Relaxed structures: Pnma Co2Si(101) on P63/mmc Lu(10-10)

2 cells of Co2Si(101) on 3 of Lu(10-10), with [010] along [1-210]; the film is strained by −3.3% and −4.4% in the plane and +3.7% along its normal. The learned potential PET-MAD placed the film on the substrate, for up to three pairs of terminations. DFT then relaxed up to 6 Å on each side of the interface, with the rest of the substrate held and the rest of the film rigid, and the same atoms of each slab alone.

The interface (48 Co, 24 Lu and 24 Si atoms), relaxed in r2SCAN+rVV10:
96
Lattice="3.4998 0 0 0 16.381 0 0 0 35.84" pbc="T T F"
Lu 1.745 4.093 6.719
Lu 1.745 9.553 6.719
Lu 1.745 15.013 6.719
Lu 0 1.362 7.718
Lu 0 6.822 7.718
Lu 0 12.283 7.718
Lu 3.499 4.092 9.585
Lu 3.499 9.553 9.585
Lu 3.499 15.013 9.585
Lu 1.747 1.361 10.593
Lu 1.747 6.821 10.593
Lu 1.747 12.281 10.593
Lu 1.756 9.507 12.471
Lu 1.844 4.006 12.725
Lu 1.619 14.797 12.779
Lu 3.436 1.017 13.182
Lu 0.116 6.867 13.526
Lu 3.297 12.175 13.574
Lu 1.145 10.005 15.535
Lu 1.53 2.001 15.573
Lu 3.058 15.639 16.112
Lu 2.776 7.479 16.488
Lu 1.071 4.805 16.586
Lu 1.237 12.948 16.609
Si 2.93 11.045 17.819
Si 2.903 2.956 17.877
Co 1.143 1.373 18.007
Co 1.164 9.494 18.052
Co 1.153 15.195 18.278
Co 2.883 5.219 18.509
Co 1.146 7.005 18.469
Co 2.928 13.377 18.458
Si 2.896 0.091 18.769
Si 2.907 8.3 18.996
Co 1.17 11.704 19.13
Co 1.143 3.524 19.17
Co 2.891 1.974 19.961
Co 2.91 10.22 20.002
Si 1.168 13.723 20.031
Si 1.138 5.496 20.16
Co 1.149 0.312 20.395
Co 1.153 8.533 20.508
Co 2.914 14.97 20.477
Co 2.889 6.744 20.583
Co 2.891 4.231 20.868
Co 2.913 12.48 20.855
Si 1.144 2.531 21.23
Si 1.157 10.791 21.23
Si 2.899 0.383 21.901
Si 2.901 8.58 21.95
Co 1.157 15.105 22.234
Co 1.145 6.907 22.303
Co 2.896 2.577 22.676
Co 1.145 4.327 22.65
Co 2.904 10.796 22.674
Co 1.156 12.541 22.661
Si 2.895 5.636 22.819
Si 2.905 13.847 22.808
Co 1.148 0.957 23.211
Co 1.151 9.167 23.21
Co 2.9 7.578 24.037
Co 2.9 15.768 24.037
Si 1.151 2.899 24.414
Si 1.151 11.089 24.414
Co 2.9 4.195 24.579
Co 1.15 5.947 24.569
Co 2.9 12.386 24.579
Co 1.15 14.138 24.569
Co 2.9 1.633 24.954
Co 2.9 9.823 24.954
Si 1.15 8.168 25.291
Si 1.15 16.358 25.291
Si 2.901 5.995 25.99
Si 2.901 14.186 25.99
Co 1.149 4.32 26.364
Co 1.149 12.511 26.364
Co 2.9 0.041 26.78
Co 1.149 1.73 26.752
Co 2.9 8.232 26.78
Co 1.149 9.921 26.752
Si 2.9 3.055 26.878
Si 2.9 11.245 26.878
Co 1.15 6.632 27.23
Co 1.15 14.823 27.23
Co 2.899 4.99 28.045
Co 2.899 13.18 28.045
Si 1.15 0.332 28.623
Co 2.899 1.642 28.613
Co 1.151 3.358 28.562
Si 1.15 8.522 28.623
Co 2.899 9.833 28.613
Co 1.151 11.548 28.562
Co 2.901 7.161 28.974
Co 2.901 15.351 28.974
Si 1.15 5.579 29.278
Si 1.15 13.77 29.278

The strained slab of Pnma Co2Si(101) alone (48 Co and 24 Si atoms), relaxed in r2SCAN+rVV10:
72
Lattice="3.4998 0 0 0 16.381 0 0 0 25.6" pbc="T T F"
Si 2.871 2.886 7.103
Si 2.871 11.078 7.103
Co 1.121 1.277 7.42
Co 1.121 9.469 7.42
Si 2.871 8.083 7.724
Si 2.871 16.272 7.724
Co 2.871 5.119 7.814
Co 1.121 6.749 7.765
Co 2.871 13.311 7.815
Co 1.121 14.938 7.767
Co 1.121 3.45 8.354
Co 1.121 11.642 8.354
Co 2.871 1.826 9.161
Co 2.871 10.017 9.161
Si 1.121 5.394 9.523
Si 1.121 13.585 9.525
Co 1.121 0.221 9.599
Co 1.121 8.412 9.599
Co 2.871 6.71 9.681
Co 2.871 14.901 9.682
Co 2.871 4.118 10.032
Co 2.871 12.309 10.032
Si 1.121 2.45 10.408
Si 1.121 10.64 10.408
Si 2.871 0.305 11.096
Si 2.871 8.495 11.095
Co 1.121 6.843 11.453
Co 1.121 15.034 11.454
Co 1.121 4.258 11.825
Co 1.121 12.449 11.825
Co 2.871 2.503 11.852
Co 2.871 10.694 11.852
Si 2.871 5.566 11.991
Si 2.871 13.757 11.991
Co 1.121 0.887 12.398
Co 1.121 9.077 12.398
Co 2.87 7.495 13.216
Co 2.87 15.685 13.216
Si 1.122 2.816 13.593
Si 1.122 11.006 13.593
Co 1.121 5.864 13.748
Co 1.121 14.055 13.748
Co 2.871 4.112 13.758
Co 2.871 12.303 13.758
Co 2.871 1.55 14.133
Co 2.871 9.741 14.133
Si 1.121 8.085 14.47
Si 1.121 16.275 14.47
Si 2.872 5.912 15.169
Si 2.872 14.103 15.169
Co 1.121 4.237 15.543
Co 1.121 12.428 15.543
Co 1.12 1.647 15.931
Co 1.12 9.838 15.931
Co 2.871 8.149 15.959
Co 2.871 16.339 15.959
Si 2.871 2.972 16.058
Si 2.871 11.162 16.058
Co 1.121 6.549 16.409
Co 1.121 14.74 16.409
Co 2.87 4.907 17.224
Co 2.87 13.097 17.224
Co 1.122 3.275 17.741
Co 1.122 11.465 17.741
Si 1.121 0.249 17.802
Co 2.87 1.559 17.792
Si 1.121 8.439 17.802
Co 2.87 9.75 17.792
Co 2.872 7.078 18.153
Co 2.872 15.268 18.153
Si 1.121 5.496 18.457
Si 1.121 13.687 18.457

The interface (48 Co, 24 Lu and 24 Si atoms), relaxed in r2SCAN+rVV10:
96
Lattice="3.4998 0 0 0 16.381 0 0 0 35.84" pbc="T T F"
Lu 1.745 4.093 6.812
Lu 1.745 9.553 6.812
Lu 1.745 15.013 6.812
Lu 0 1.362 7.812
Lu 0 6.822 7.812
Lu 0 12.283 7.812
Lu 3.499 4.092 9.678
Lu 3.499 9.553 9.678
Lu 3.499 15.013 9.678
Lu 1.747 1.361 10.686
Lu 1.747 6.821 10.686
Lu 1.747 12.281 10.686
Lu 1.736 4.062 12.744
Lu 1.738 9.597 12.687
Lu 1.739 14.988 12.829
Lu 3.49 12.277 13.51
Lu 3.488 6.915 13.586
Lu 3.485 1.301 13.659
Lu 3.477 9.562 15.684
Lu 3.473 4.39 15.759
Lu 1.725 12.002 16.268
Lu 3.47 14.942 16.304
Lu 1.721 1.738 16.443
Lu 1.726 7.05 16.482
Co 1.716 4.887 17.847
Co 1.715 13.534 18.011
Co 1.717 9.85 18.169
Co 3.467 11.687 18.221
Si 3.466 0.547 18.362
Co 3.466 3.36 18.399
Si 3.467 8.576 18.407
Co 1.716 1.788 18.858
Co 1.716 7.3 18.95
Co 1.716 15.684 18.859
Si 3.466 5.717 19.063
Si 3.465 13.995 19.195
Si 1.717 11.721 19.705
Si 1.715 3.655 19.979
Co 3.466 10.097 20.149
Co 3.465 1.946 20.418
Co 3.465 7.505 20.644
Co 1.715 13.972 20.642
Co 1.715 5.776 20.687
Co 3.465 15.732 20.675
Si 1.716 8.842 20.808
Si 1.715 0.635 20.918
Co 3.466 12.346 21.111
Co 3.465 4.179 21.273
Co 1.715 10.798 21.887
Co 1.715 2.59 22.081
Si 3.465 6.117 22.432
Si 3.465 14.252 22.384
Co 3.465 9.171 22.532
Co 3.465 0.947 22.602
Co 1.715 7.419 22.593
Co 1.715 15.555 22.626
Co 1.715 12.995 22.93
Co 1.715 4.852 22.98
Si 3.465 11.364 23.242
Si 3.465 3.177 23.325
Si 1.716 0.983 24.045
Si 1.716 9.173 24.045
Co 3.465 7.51 24.376
Co 3.465 15.701 24.376
Co 1.715 3.213 24.741
Co 1.715 11.403 24.741
Co 3.464 4.944 24.773
Co 3.464 13.134 24.773
Si 1.715 6.24 24.905
Si 1.715 14.431 24.905
Co 3.465 1.589 25.268
Co 3.465 9.779 25.268
Co 1.713 8.15 26.099
Co 1.713 16.34 26.099
Si 3.464 3.489 26.534
Si 3.464 11.679 26.534
Co 1.713 4.783 26.675
Co 3.465 6.542 26.681
Co 1.713 12.974 26.675
Co 3.465 14.733 26.681
Co 1.715 2.218 26.996
Co 1.715 10.409 26.996
Si 3.464 0.594 27.326
Si 3.464 8.784 27.326
Si 1.715 6.48 28.181
Si 1.715 14.671 28.181
Co 3.463 4.927 28.488
Co 3.463 13.117 28.488
Co 1.714 0.617 28.753
Co 3.465 2.337 28.783
Co 1.714 8.807 28.753
Co 3.465 10.527 28.783
Si 1.715 3.634 28.935
Si 1.715 11.825 28.935
Co 3.464 7.381 29.181
Co 3.464 15.571 29.181

The strained slab of Pnma Co2Si(101) alone (48 Co and 24 Si atoms), relaxed in r2SCAN+rVV10:
72
Lattice="3.4998 0 0 0 16.381 0 0 0 25.6" pbc="T T F"
Co 1.706 4.927 7.275
Co 1.706 13.117 7.275
Si 3.456 0.572 7.367
Si 3.456 8.762 7.367
Co 1.706 1.877 7.663
Co 1.706 10.068 7.663
Co 3.456 3.618 7.753
Co 3.456 11.809 7.754
Si 3.456 6.058 8.041
Co 1.706 7.532 7.975
Si 3.456 14.248 8.04
Co 1.706 15.723 7.975
Si 1.706 3.562 9.161
Si 1.706 11.753 9.161
Co 3.456 1.931 9.425
Co 3.456 10.122 9.425
Co 1.706 5.808 9.705
Co 1.706 13.999 9.705
Co 3.456 7.543 9.784
Co 3.456 15.734 9.784
Si 1.706 0.662 9.937
Si 1.706 8.852 9.937
Co 3.456 4.178 10.381
Co 3.456 12.369 10.381
Co 1.706 2.566 11.194
Co 1.706 10.756 11.194
Si 3.456 6.107 11.51
Si 3.456 14.298 11.51
Co 3.456 0.95 11.702
Co 1.706 7.399 11.703
Co 3.456 9.14 11.702
Co 1.706 15.589 11.703
Co 1.706 4.85 12.086
Co 1.706 13.041 12.086
Si 3.456 3.179 12.434
Si 3.456 11.37 12.434
Si 1.707 0.98 13.169
Si 1.707 9.171 13.169
Co 3.455 7.508 13.5
Co 3.455 15.698 13.5
Co 1.706 3.21 13.865
Co 3.455 4.941 13.897
Co 1.706 11.401 13.865
Co 3.455 13.132 13.897
Si 1.706 6.237 14.029
Si 1.706 14.428 14.029
Co 3.456 1.586 14.393
Co 3.456 9.777 14.393
Co 1.704 8.147 15.224
Co 1.704 16.338 15.224
Si 3.455 3.486 15.658
Si 3.455 11.677 15.658
Co 1.704 4.781 15.799
Co 3.456 6.54 15.805
Co 1.704 12.971 15.799
Co 3.456 14.73 15.805
Co 1.705 2.216 16.12
Co 1.705 10.406 16.12
Si 3.454 0.591 16.45
Si 3.454 8.782 16.45
Si 1.705 6.478 17.305
Si 1.705 14.668 17.305
Co 3.454 4.924 17.613
Co 3.454 13.115 17.613
Co 1.705 0.614 17.877
Co 3.456 2.334 17.907
Co 1.705 8.805 17.877
Co 3.456 10.525 17.907
Si 1.706 3.632 18.059
Si 1.706 11.822 18.059
Co 3.455 7.378 18.305
Co 3.455 15.569 18.305

The interface (48 Co, 24 Lu and 24 Si atoms), relaxed in r2SCAN+rVV10:
96
Lattice="3.4998 0 0 0 16.381 0 0 0 36" pbc="T T F"
Lu 1.745 4.093 6.566
Lu 1.745 9.553 6.566
Lu 1.745 15.013 6.566
Lu 0 1.362 7.565
Lu 0 6.822 7.565
Lu 0 12.283 7.565
Lu 3.499 4.092 9.432
Lu 3.499 9.553 9.432
Lu 3.499 15.013 9.432
Lu 1.747 1.361 10.44
Lu 1.747 6.821 10.44
Lu 1.747 12.281 10.44
Lu 1.744 4.158 12.496
Lu 1.745 9.458 12.493
Lu 1.745 14.938 12.678
Lu 3.494 1.408 13.165
Lu 3.495 12.116 13.236
Lu 3.493 6.838 13.498
Lu 3.492 9.515 15.521
Lu 3.487 4.089 15.569
Lu 1.738 1.504 15.785
Lu 3.49 15.267 15.829
Lu 1.74 12.543 15.965
Lu 1.736 6.702 16.602
Co 1.735 3.367 17.762
Co 3.485 13.308 17.877
Si 3.485 2.039 17.999
Co 3.485 5.207 17.994
Co 1.733 11.433 18.072
Si 3.483 10.192 18.182
Co 1.734 0.652 18.281
Co 1.734 8.853 18.305
Si 3.484 7.323 18.748
Si 3.484 15.418 18.672
Si 1.734 5.102 19.398
Si 1.734 13.332 19.37
Co 3.484 3.483 19.771
Co 3.484 11.706 19.864
Co 3.484 0.897 20.111
Co 1.734 7.348 20.219
Co 3.484 9.093 20.208
Co 1.734 15.541 20.184
Si 1.734 2.2 20.284
Si 1.734 10.407 20.368
Co 3.484 5.731 20.712
Co 3.484 13.938 20.707
Co 1.734 4.128 21.507
Co 1.734 12.358 21.53
Si 3.484 15.864 21.908
Si 3.484 7.641 21.962
Co 1.734 0.787 22.094
Co 3.484 2.509 22.053
Co 1.734 8.961 22.12
Co 3.484 10.724 22.101
Co 1.734 6.37 22.461
Co 1.734 14.596 22.463
Si 3.484 4.712 22.8
Si 3.484 12.936 22.805
Si 1.735 2.561 23.548
Si 1.735 10.751 23.548
Co 3.483 0.892 23.881
Co 3.483 9.083 23.881
Co 1.734 4.782 24.262
Co 3.483 6.51 24.261
Co 1.734 12.973 24.262
Co 3.483 14.701 24.261
Si 1.734 7.813 24.405
Si 1.734 16.004 24.405
Co 3.484 3.154 24.803
Co 3.484 11.344 24.803
Co 1.732 1.552 25.606
Co 1.732 9.743 25.606
Si 3.483 5.063 26.042
Si 3.483 13.253 26.042
Co 3.483 8.103 26.122
Co 3.483 16.293 26.122
Co 1.732 6.355 26.191
Co 1.732 14.545 26.191
Co 1.733 3.795 26.553
Co 1.733 11.986 26.553
Si 3.483 2.15 26.891
Si 3.483 10.34 26.891
Si 1.734 0.02 27.523
Si 1.734 8.211 27.523
Co 3.482 6.533 27.996
Co 3.482 14.724 27.996
Co 1.734 2.195 28.341
Co 3.483 3.94 28.296
Co 1.734 10.385 28.341
Co 3.483 12.131 28.296
Si 1.733 5.248 28.556
Si 1.733 13.439 28.556
Co 3.485 0.64 28.748
Co 3.485 8.831 28.748
Co 1.731 7.297 29.543
Co 1.731 15.487 29.543

The strained slab of Pnma Co2Si(101) alone (48 Co and 24 Si atoms), relaxed in r2SCAN+rVV10:
72
Lattice="3.4998 0 0 0 16.381 0 0 0 25.6" pbc="T T F"
Si 3.481 1.987 6.952
Si 3.481 10.177 6.952
Co 1.731 3.282 7.118
Co 3.481 5.047 7.069
Co 1.731 11.473 7.118
Co 3.481 13.237 7.069
Co 1.731 0.654 7.407
Co 1.731 8.845 7.407
Si 3.481 7.195 7.749
Si 3.481 15.386 7.749
Si 1.731 5.141 8.468
Si 1.731 13.332 8.468
Co 3.481 3.461 8.851
Co 3.481 11.651 8.851
Co 3.481 0.853 9.181
Co 3.481 9.043 9.181
Si 1.731 2.174 9.332
Co 1.731 7.328 9.262
Si 1.731 10.365 9.332
Co 1.731 15.518 9.262
Co 3.481 5.713 9.781
Co 3.481 13.903 9.781
Co 1.731 4.112 10.558
Co 1.731 12.303 10.558
Si 3.481 7.635 10.983
Si 3.481 15.826 10.983
Co 1.731 0.761 11.138
Co 3.482 2.49 11.105
Co 1.731 8.951 11.138
Co 3.482 10.681 11.105
Co 1.731 6.361 11.518
Co 1.731 14.552 11.518
Si 3.481 4.69 11.854
Si 3.481 12.88 11.854
Si 1.732 2.53 12.591
Si 1.732 10.72 12.591
Co 3.481 0.862 12.924
Co 3.481 9.053 12.924
Co 1.731 4.752 13.305
Co 3.48 6.48 13.305
Co 1.731 12.942 13.305
Co 3.48 14.67 13.305
Si 1.731 7.783 13.448
Si 1.731 15.973 13.448
Co 3.481 3.123 13.846
Co 3.481 11.314 13.846
Co 1.729 1.522 14.649
Co 1.729 9.712 14.649
Si 3.481 5.032 15.086
Si 3.481 13.223 15.086
Co 1.73 6.324 15.234
Co 3.481 8.072 15.166
Co 1.73 14.514 15.234
Co 3.481 16.263 15.166
Co 1.731 3.765 15.597
Co 1.731 11.955 15.597
Si 3.48 2.119 15.934
Si 3.48 10.31 15.934
Si 1.732 8.18 16.567
Si 1.732 16.371 16.567
Co 3.48 6.503 17.039
Co 3.48 14.693 17.039
Co 3.481 3.91 17.34
Co 3.481 12.1 17.34
Co 1.731 2.164 17.384
Co 1.731 10.354 17.384
Si 1.731 5.218 17.599
Si 1.731 13.409 17.599
Co 3.482 0.61 17.792
Co 3.482 8.8 17.792
Co 1.728 7.266 18.587
Co 1.728 15.457 18.587
